Relaxed surfaces of Sc4SeS2 (R-3m)

Miller indices refer to the conventional cell with roughly a = 3.7 Å, c = 35.8 Å. A slab's termination, or an adsorbate's site, needn't be the most stable one. Unless it was free, the lattice is the bulk crystal's, which may come from another functional.

A (10-17) slab (6 S, 12 Sc and 3 Se atoms), relaxed in RPBE:
21
Lattice="3.7051 0 0 -1.8525 14.1975 0 0 0 20.8328" pbc="T T F"
S 1.853 0.252 7.317
Se 1.853 4.076 7.303
Sc 0 2.054 7.718
S 1.853 7.908 7.75
Sc 1.853 12.679 7.77
Sc 0 6.072 7.882
Sc 0 9.715 8.189
Sc 1.853 0.009 10.103
S 0 1.89 10.163
Sc 1.853 3.694 10.284
Se 0 5.737 10.416
Sc 1.853 7.78 10.549
S 0 9.584 10.67
Sc 1.853 11.465 10.73
Sc 0 1.759 12.644
Sc 0 5.403 12.951
S 1.853 3.566 13.082
Sc 0 9.42 13.115
Sc 0 12.993 13.062
Se 1.853 7.398 13.53
S 1.853 11.222 13.516

A (10-17) slab with N added as an adsorbate (1 N, 12 S, 24 Sc and 6 Se atoms), relaxed in RPBE with the first 26 atoms held:
43
Lattice="7.4101 0 0 -1.8525 14.1975 0 0 0 20.8328" pbc="T T F"
S 1.853 0.252 6.067
S 5.558 0.252 6.067
Se 1.853 4.076 6.053
Se 5.558 4.076 6.053
Sc 0 2.054 6.468
Sc 3.705 2.054 6.468
S 1.853 7.908 6.5
S 5.558 7.908 6.5
Sc 1.853 12.679 6.52
Sc 5.558 12.679 6.52
Sc 0 6.072 6.632
Sc 3.705 6.072 6.632
Sc 0 9.715 6.939
Sc 3.705 9.715 6.939
Sc 1.853 0.009 8.853
Sc 5.558 0.009 8.853
S 0 1.89 8.913
S 3.705 1.89 8.913
Sc 1.853 3.694 9.034
Sc 5.558 3.694 9.034
Se 0 5.737 9.166
Se 3.705 5.737 9.166
Sc 1.853 7.78 9.299
Sc 5.558 7.78 9.299
S 0 9.584 9.42
S 3.705 9.584 9.42
Sc 1.86 11.434 9.446
Sc 5.549 11.432 9.445
Sc 0.152 1.706 11.399
Sc 3.552 1.707 11.398
N 1.852 0.615 11.567
Sc -0.047 5.45 11.695
Sc 3.751 5.452 11.695
S 5.556 3.572 11.839
S 1.851 3.71 11.815
Sc -0.006 12.875 11.798
Sc 3.707 12.872 11.774
Sc 0.004 9.389 11.864
Sc 3.698 9.374 11.863
Se 1.85 7.386 12.288
Se 5.559 7.405 12.327
S 5.536 11.149 12.291
S 1.87 11.154 12.288

A (10-17) slab with N added as an adsorbate (1 N, 12 S, 24 Sc and 6 Se atoms), relaxed in RPBE with the first 26 atoms held:
43
Lattice="7.4101 0 0 -1.8525 14.1975 0 0 0 20.8328" pbc="T T F"
S 1.853 0.252 6.067
S 5.558 0.252 6.067
Se 1.853 4.076 6.053
Se 5.558 4.076 6.053
Sc 0 2.054 6.468
Sc 3.705 2.054 6.468
S 1.853 7.908 6.5
S 5.558 7.908 6.5
Sc 1.853 12.679 6.52
Sc 5.558 12.679 6.52
Sc 0 6.072 6.632
Sc 3.705 6.072 6.632
Sc 0 9.715 6.939
Sc 3.705 9.715 6.939
Sc 1.853 0.009 8.853
Sc 5.558 0.009 8.853
S 0 1.89 8.913
S 3.705 1.89 8.913
Sc 1.853 3.694 9.034
Sc 5.558 3.694 9.034
Se 0 5.737 9.166
Se 3.705 5.737 9.166
Sc 1.853 7.78 9.299
Sc 5.558 7.78 9.299
S 0 9.584 9.42
S 3.705 9.584 9.42
Sc 1.853 11.42 9.451
Sc 5.556 11.481 9.535
Sc -0.003 1.824 11.36
Sc 3.705 1.72 11.489
Sc 0.008 5.41 11.702
Sc 3.695 5.406 11.701
S 1.851 3.577 11.831
S 5.558 3.583 11.834
Sc -0.054 9.378 11.856
Sc 3.759 9.38 11.856
Sc 0.234 13.084 12.017
Sc 3.469 13.083 12.019
Se 1.852 7.392 12.27
Se 5.558 7.365 12.302
S 1.851 11.046 12.26
S 5.557 11.247 12.285
N 1.851 14.185 12.449
